Relaxed structures: I4/mmm In(001) on Pm-3m HoRh(110)

3 cells of In(001) on 2 of HoRh(110), with [100] along [001]; the film is strained by +2.0% and −3.8% in the plane and +2.3% along its normal. The learned potential PET-MAD placed the film on the substrate, for up to three pairs of terminations. DFT then relaxed up to 6 Å on each side of the interface, with the rest of the substrate held and the rest of the film rigid, and the same atoms of each slab alone.

The interface (Ho10In15Rh10), relaxed in r2SCAN+rVV10:
35
Lattice="3.3742 0 0 0 9.5438 0 0 0 35.84" pbc="T T F"
Ho 0.001 4.771 7.093
Ho 0.001 9.543 7.093
Rh 1.69 2.378 7.36
Rh 1.69 7.15 7.36
Rh 1.688 4.769 9.498
Rh 1.688 9.541 9.498
Ho 0.002 2.384 9.584
Ho 0.002 7.155 9.584
Ho 0 0 11.998
Rh 1.687 2.386 11.998
Ho 0 4.772 11.998
Rh 1.687 7.158 11.998
Ho 3.374 2.384 14.29
Rh 1.686 4.777 14.402
Ho 3.373 7.156 14.448
Rh 1.686 9.534 14.402
Rh 1.686 2.383 16.492
Ho 3.373 0.078 16.797
Ho 3.373 4.689 16.797
Rh 1.686 7.153 16.807
In 1.685 2.39 19.129
In 1.687 5.677 19.328
In 1.686 8.635 19.327
In 3.372 0.858 21.496
In 0.001 4.024 21.508
In 0 7.214 21.651
In 1.688 2.57 23.984
In 1.688 5.751 23.984
In 1.688 8.932 23.984
In 0.001 0.971 26.36
In 0.001 4.152 26.36
In 0.001 7.333 26.36
In 1.688 2.565 28.751
In 1.688 5.747 28.751
In 1.688 8.928 28.751

The strained slab of I4/mmm In(001) alone (In15), relaxed in r2SCAN+rVV10:
15
Lattice="3.3742 0 0 0 9.5438 0 0 0 23.04" pbc="T T F"
In 1.688 2.396 6.612
In 1.69 5.577 6.614
In 1.689 8.758 6.613
In 0.001 0.841 9.055
In 0.003 4.022 9.055
In 0.005 7.204 9.056
In 1.692 2.587 11.528
In 1.692 5.768 11.528
In 1.692 8.949 11.528
In 0.005 0.988 13.904
In 0.005 4.169 13.904
In 0.005 7.35 13.904
In 1.692 2.582 16.295
In 1.692 5.764 16.295
In 1.692 8.945 16.295
